Relaxed structures: P63/mmc AlTi4N3(0001) on P21 HfZrO4(102) [ferroelectric hafnia (210)]

8 cells of AlTi4N3(0001) on 1 of HfZrO4(102), with [1-100] along [010]; the film is strained by −1.9% and −4.6% in the plane and +2.2% along its normal. The learned potential PET-MAD placed the film on the substrate, for up to three pairs of terminations. DFT then relaxed up to 6 Å on each side of the interface, with the rest of the substrate held and the rest of the film rigid, and the same atoms of each slab alone.

The interface (8 Al, 16 Hf, 24 N, 64 O, 32 Ti and 16 Zr atoms), relaxed in r2SCAN+rVV10:
160
Lattice="5.0603 0 0 0 11.3636 0 0 0 43.2" pbc="T T F"
O 3.863 0.816 7.002
O 4.167 6.34 6.978
Hf 4.895 10.657 7.668
Zr 2.976 5.015 7.792
O 3.683 9.043 7.768
O 1.099 8.945 7.942
O 4.101 3.392 7.967
O 1.585 3.357 8.051
O 1.571 0.053 8.366
Hf 2.758 1.746 8.401
Zr 4.928 7.431 8.499
O 1.618 6.195 8.704
Zr 2.411 9.535 9.384
O 4.08 5.517 9.516
O 4.12 10.899 9.47
Hf 0.184 3.65 9.661
O 3.896 2.052 10.082
O 3.73 8.04 10.213
O 1.351 1.99 10.296
O 1.188 7.996 10.41
O 1.826 4.446 10.707
Hf 2.453 6.366 10.733
O 1.762 10.671 11.023
Zr 0.037 0.485 11.056
O 4.407 3.862 11.725
Zr 2.586 2.762 11.812
Hf 5.035 8.244 12.078
O 4.311 10.126 12.089
O 3.782 6.528 12.384
O 1.254 6.458 12.539
O 3.784 1.19 12.589
O 1.252 1.119 12.744
O 1.805 8.882 13.017
Hf 2.516 10.784 13.04
Zr 5.04 4.938 13.33
O 1.832 3.837 13.355
Zr 2.51 7.18 14.125
O 4.362 8.28 14.1
Hf 5.046 1.334 14.415
O 4.335 3.236 14.438
O 3.782 10.998 14.711
O 3.784 5.66 14.916
O 1.254 10.928 14.866
O 1.252 5.589 15.07
O 1.805 1.988 15.343
Hf 2.516 3.89 15.367
O 1.832 8.307 15.682
Zr 5.04 9.408 15.657
O 4.362 1.387 16.426
Zr 2.51 0.286 16.451
Hf 5.046 5.804 16.741
O 4.335 7.706 16.765
O 3.782 4.105 17.038
O 1.254 4.034 17.192
O 3.784 10.13 17.242
O 1.252 10.059 17.397
O 1.805 6.458 17.67
Hf 2.516 8.36 17.694
O 1.832 1.414 18.009
Zr 5.04 2.514 17.983
Zr 2.51 4.756 18.778
O 4.362 5.857 18.753
O 4.335 0.813 19.091
Hf 5.046 10.274 19.068
O 3.782 8.575 19.364
O 1.254 8.504 19.519
O 3.784 3.236 19.569
O 1.272 3.099 19.805
Hf 2.559 1.444 20.048
O 1.662 10.984 20.114
Zr 5.059 6.961 20.344
O 1.822 5.796 20.394
O 4.176 10.44 20.956
Zr 2.483 9.185 21.107
Hf 0.026 3.337 21.454
O 4.374 5.224 21.478
O 3.799 1.71 21.677
O 3.746 7.638 21.807
O 1.209 7.733 22.006
O 1.297 1.647 22.166
Hf 2.563 6.033 22.386
Zr 5.009 0.064 22.469
O 1.698 4.117 22.702
O 1.651 10.298 22.685
O 4.164 9.624 23.319
O 4.312 3.372 23.442
Zr 2.671 2.314 23.767
Hf 5.008 7.884 23.939
O 1.453 6.462 24.033
O 3.929 0.646 24.116
O 3.926 6.149 24.104
Zr 0.358 4.772 24.407
Hf 2.692 10.301 24.453
O 1.763 0.712 25.305
O 0.95 9.212 25.25
O 2.093 3.62 25.401
Ti 3.797 0.677 26.734
Ti 3.933 6.41 26.73
Ti 1.398 7.819 26.729
Ti 1.305 2.121 26.772
Ti 3.785 3.532 26.847
Ti 3.958 9.215 26.853
Ti 1.353 10.644 26.861
Ti 1.348 4.912 26.951
N 0.45 0.688 27.941
N 2.976 2.094 27.959
N 0.462 3.524 28.015
N 3.061 4.975 27.976
N 0.496 6.387 27.986
N 3.049 7.789 27.959
N 0.54 9.193 28.008
N 3.021 10.637 28.017
Ti 2.15 0.714 29.205
Ti 4.665 2.101 29.191
Ti 2.172 3.538 29.245
Ti 4.664 4.952 29.216
Ti 2.193 6.372 29.21
Ti 4.707 7.789 29.206
Ti 2.18 9.199 29.216
Ti 4.689 10.643 29.217
N 3.838 0.686 30.49
N 1.307 2.11 30.487
N 3.846 3.526 30.504
N 1.321 4.956 30.494
N 3.855 6.374 30.502
N 1.329 7.791 30.493
N 3.861 9.213 30.497
N 1.321 10.63 30.486
Ti 0.475 0.688 31.767
Ti 3.006 2.109 31.767
Ti 0.475 3.529 31.767
Ti 3.006 4.95 31.767
Ti 0.475 6.37 31.767
Ti 3.006 7.791 31.767
Ti 0.475 9.211 31.767
Ti 3.006 10.632 31.767
N 2.149 0.688 32.992
N 4.679 2.108 32.992
N 2.149 3.529 32.992
N 4.679 4.949 32.992
N 2.149 6.37 32.992
N 4.679 7.79 32.992
N 2.149 9.211 32.992
N 4.679 10.631 32.992
Ti 3.826 0.687 34.181
Ti 1.295 2.107 34.181
Ti 3.826 3.528 34.181
Ti 1.295 4.948 34.181
Ti 3.826 6.369 34.181
Ti 1.295 7.789 34.181
Ti 3.826 9.209 34.181
Ti 1.295 10.63 34.181
Al 0.427 0.682 36.43
Al 2.957 2.102 36.43
Al 0.427 3.523 36.43
Al 2.957 4.943 36.43
Al 0.427 6.363 36.43
Al 2.957 7.784 36.43
Al 0.427 9.204 36.43
Al 2.957 10.625 36.43

The strained slab of P63/mmc AlTi4N3(0001) alone (8 Al, 24 N and 32 Ti atoms), relaxed in r2SCAN+rVV10:
64
Lattice="5.0603 0 0 0 11.3636 0 0 0 23.04" pbc="T T F"
Ti 3.912 0.644 6.735
Ti 1.382 2.064 6.735
Ti 3.912 3.485 6.735
Ti 1.382 4.905 6.735
Ti 3.912 6.325 6.735
Ti 1.382 7.746 6.735
Ti 3.912 9.166 6.735
Ti 1.382 10.587 6.735
N 0.534 0.644 7.891
N 3.064 2.064 7.891
N 0.534 3.485 7.891
N 3.064 4.905 7.891
N 0.534 6.325 7.891
N 3.064 7.746 7.891
N 0.534 9.166 7.891
N 3.064 10.587 7.891
Ti 2.209 0.644 9.119
Ti 4.74 2.064 9.119
Ti 2.209 3.485 9.119
Ti 4.74 4.905 9.119
Ti 2.209 6.325 9.119
Ti 4.74 7.746 9.119
Ti 2.209 9.166 9.119
Ti 4.74 10.587 9.119
N 3.892 0.644 10.408
N 1.362 2.064 10.408
N 3.892 3.485 10.408
N 1.362 4.905 10.408
N 3.892 6.326 10.408
N 1.362 7.746 10.408
N 3.892 9.166 10.408
N 1.362 10.587 10.408
Ti 0.517 0.644 11.677
Ti 3.047 2.064 11.677
Ti 0.517 3.485 11.677
Ti 3.047 4.905 11.677
Ti 0.517 6.326 11.677
Ti 3.047 7.746 11.677
Ti 0.517 9.167 11.677
Ti 3.047 10.587 11.677
N 2.19 0.644 12.902
N 4.721 2.064 12.902
N 2.19 3.485 12.902
N 4.721 4.905 12.902
N 2.19 6.325 12.902
N 4.721 7.746 12.902
N 2.19 9.166 12.902
N 4.721 10.587 12.902
Ti 3.867 0.642 14.091
Ti 1.337 2.063 14.091
Ti 3.867 3.483 14.091
Ti 1.337 4.904 14.091
Ti 3.867 6.324 14.091
Ti 1.337 7.745 14.091
Ti 3.867 9.165 14.091
Ti 1.337 10.586 14.091
Al 0.468 0.637 16.34
Al 2.998 2.058 16.34
Al 0.468 3.478 16.34
Al 2.998 4.899 16.34
Al 0.468 6.319 16.34
Al 2.998 7.739 16.34
Al 0.468 9.16 16.34
Al 2.998 10.58 16.34

The interface (8 Al, 16 Hf, 24 N, 64 O, 32 Ti and 16 Zr atoms), relaxed in r2SCAN+rVV10:
160
Lattice="5.0603 0 0 0 11.3636 0 0 0 43.2" pbc="T T F"
O 3.863 0.816 6.722
O 4.167 6.34 6.698
Hf 4.895 10.657 7.389
Zr 2.976 5.015 7.512
O 3.683 9.043 7.489
O 4.101 3.392 7.688
O 1.099 8.945 7.662
O 1.585 3.357 7.771
O 1.571 0.053 8.086
Hf 2.758 1.746 8.122
Zr 4.928 7.431 8.219
O 1.618 6.195 8.425
Zr 2.411 9.535 9.104
O 4.08 5.517 9.236
O 4.12 10.899 9.191
Hf 0.184 3.65 9.381
O 3.896 2.052 9.803
O 3.73 8.04 9.933
O 1.351 1.99 10.016
O 1.188 7.996 10.131
O 1.826 4.446 10.428
Hf 2.453 6.366 10.454
O 1.762 10.671 10.743
Zr 0.037 0.485 10.776
O 4.407 3.862 11.445
Zr 2.586 2.762 11.533
Hf 5.035 8.244 11.799
O 4.311 10.126 11.809
O 3.782 6.528 12.104
O 3.784 1.19 12.309
O 1.254 6.458 12.259
O 1.252 1.119 12.464
O 1.805 8.882 12.737
Hf 2.516 10.784 12.761
O 1.832 3.837 13.075
Zr 5.04 4.938 13.05
Zr 2.51 7.18 13.845
O 4.362 8.28 13.82
Hf 5.046 1.334 14.135
O 4.335 3.236 14.158
O 3.782 10.998 14.431
O 3.784 5.66 14.636
O 1.254 10.928 14.586
O 1.252 5.589 14.791
O 1.805 1.988 15.064
Hf 2.516 3.89 15.087
O 1.832 8.307 15.402
Zr 5.04 9.408 15.377
O 4.362 1.387 16.147
Zr 2.51 0.286 16.172
Hf 5.046 5.804 16.462
O 4.335 7.706 16.485
O 3.782 4.105 16.758
O 1.254 4.034 16.913
O 3.784 10.13 16.963
O 1.252 10.059 17.118
O 1.805 6.458 17.39
Hf 2.516 8.36 17.414
O 1.832 1.414 17.729
Zr 5.04 2.514 17.704
Zr 2.51 4.756 18.499
O 4.362 5.857 18.473
O 4.335 0.813 18.812
Hf 5.046 10.274 18.788
O 3.782 8.575 19.085
O 1.254 8.504 19.239
O 3.784 3.236 19.29
O 1.251 3.157 19.481
Hf 2.511 1.458 19.754
O 1.766 10.935 19.772
Zr 0.028 6.942 20.015
O 1.862 5.808 20.098
Zr 2.545 9.212 20.804
O 4.278 10.386 20.796
Hf 5 3.349 21.126
O 4.346 5.251 21.117
O 3.727 1.723 21.425
O 3.854 7.71 21.528
O 1.212 1.628 21.599
O 1.334 7.587 21.714
Hf 2.652 5.982 22.151
Zr 4.994 0.112 22.422
O 1.563 4.127 22.356
O 1.547 10.023 22.453
O 4.14 3.53 23.147
Zr 2.411 2.282 23.262
Hf 0.213 7.958 23.367
O 4.11 9.65 23.436
O 4.063 6.368 23.693
O 3.678 0.768 23.826
O 1.509 6.292 23.855
O 1.212 0.671 24.014
Zr 0.278 4.758 24.218
Hf 2.477 10.477 24.279
O 1.607 3.262 24.946
O 1.326 8.83 24.912
Al 1.4 8.791 26.738
Al 1.476 3.094 26.766
Al 4.027 4.499 26.936
Al 1.482 0.254 27.01
Al 4.015 1.69 27.02
Al 1.396 5.956 27.013
Al 3.977 7.317 26.981
Al 3.89 10.228 26.976
Ti 0.59 10.192 29.147
Ti 3.121 0.261 29.234
Ti 0.595 1.693 29.166
Ti 3.113 3.111 29.172
Ti 0.582 4.513 29.19
Ti 3.123 5.933 29.18
Ti 0.577 7.369 29.178
Ti 3.092 8.78 29.171
N 4.814 0.26 30.363
N 2.264 1.687 30.37
N 4.79 3.096 30.37
N 2.267 4.521 30.365
N 4.799 5.943 30.371
N 2.262 7.356 30.364
N 4.78 8.784 30.36
N 2.26 10.199 30.369
Ti 1.403 0.255 31.589
Ti 3.945 1.685 31.592
Ti 1.413 3.094 31.588
Ti 3.938 4.52 31.594
Ti 1.411 5.942 31.589
Ti 3.94 7.357 31.589
Ti 1.411 8.788 31.584
Ti 3.942 10.199 31.592
N 3.094 0.258 32.868
N 0.563 1.679 32.868
N 3.094 3.099 32.868
N 0.563 4.52 32.868
N 3.094 5.94 32.868
N 0.563 7.361 32.868
N 3.094 8.781 32.868
N 0.563 10.202 32.868
Ti 4.767 0.259 34.141
Ti 2.237 1.679 34.141
Ti 4.767 3.1 34.141
Ti 2.237 4.52 34.141
Ti 4.767 5.941 34.141
Ti 2.237 7.361 34.141
Ti 4.767 8.782 34.141
Ti 2.237 10.202 34.141
N 1.384 0.259 35.395
N 3.914 1.679 35.395
N 1.384 3.099 35.395
N 3.914 4.52 35.395
N 1.384 5.94 35.395
N 3.914 7.361 35.395
N 1.384 8.781 35.395
N 3.914 10.202 35.395
Ti 3.061 0.256 36.568
Ti 0.531 1.676 36.568
Ti 3.061 3.097 36.568
Ti 0.531 4.517 36.568
Ti 3.061 5.938 36.568
Ti 0.531 7.358 36.568
Ti 3.061 8.779 36.568
Ti 0.531 10.199 36.568

The strained slab of P63/mmc AlTi4N3(0001) alone (8 Al, 24 N and 32 Ti atoms), relaxed in r2SCAN+rVV10:
64
Lattice="5.0603 0 0 0 11.3636 0 0 0 23.04" pbc="T T F"
Al 1.417 0.211 6.699
Al 3.947 1.631 6.7
Al 1.416 3.052 6.699
Al 3.946 4.472 6.699
Al 1.416 5.895 6.699
Al 3.947 7.314 6.699
Al 1.417 8.734 6.699
Al 3.946 10.155 6.699
Ti 3.077 0.216 8.949
Ti 0.548 1.637 8.949
Ti 3.078 3.058 8.948
Ti 0.548 4.478 8.948
Ti 3.078 5.899 8.948
Ti 0.548 7.319 8.948
Ti 3.078 8.74 8.948
Ti 0.547 10.16 8.948
N 4.755 0.218 10.137
N 2.225 1.639 10.137
N 4.755 3.059 10.137
N 2.225 4.48 10.136
N 4.755 5.9 10.136
N 2.225 7.321 10.136
N 4.756 8.741 10.137
N 2.225 10.161 10.136
Ti 1.371 0.219 11.364
Ti 3.9 1.639 11.363
Ti 1.371 3.06 11.363
Ti 3.901 4.48 11.363
Ti 1.371 5.901 11.363
Ti 3.901 7.321 11.363
Ti 1.371 8.742 11.363
Ti 3.901 10.162 11.363
N 3.051 0.218 12.641
N 0.521 1.639 12.641
N 3.051 3.059 12.641
N 0.521 4.48 12.641
N 3.051 5.9 12.641
N 0.521 7.32 12.641
N 3.051 8.741 12.641
N 0.521 10.161 12.641
Ti 4.725 0.219 13.914
Ti 2.195 1.639 13.914
Ti 4.725 3.059 13.914
Ti 2.195 4.48 13.914
Ti 4.725 5.9 13.914
Ti 2.195 7.321 13.914
Ti 4.725 8.741 13.914
Ti 2.195 10.162 13.914
N 1.342 0.218 15.168
N 3.872 1.639 15.168
N 1.342 3.059 15.168
N 3.872 4.48 15.168
N 1.342 5.9 15.168
N 3.872 7.321 15.168
N 1.342 8.741 15.168
N 3.872 10.162 15.168
Ti 3.019 0.216 16.341
Ti 0.489 1.636 16.341
Ti 3.019 3.057 16.341
Ti 0.489 4.477 16.341
Ti 3.019 5.897 16.341
Ti 0.489 7.318 16.341
Ti 3.019 8.738 16.341
Ti 0.489 10.159 16.341
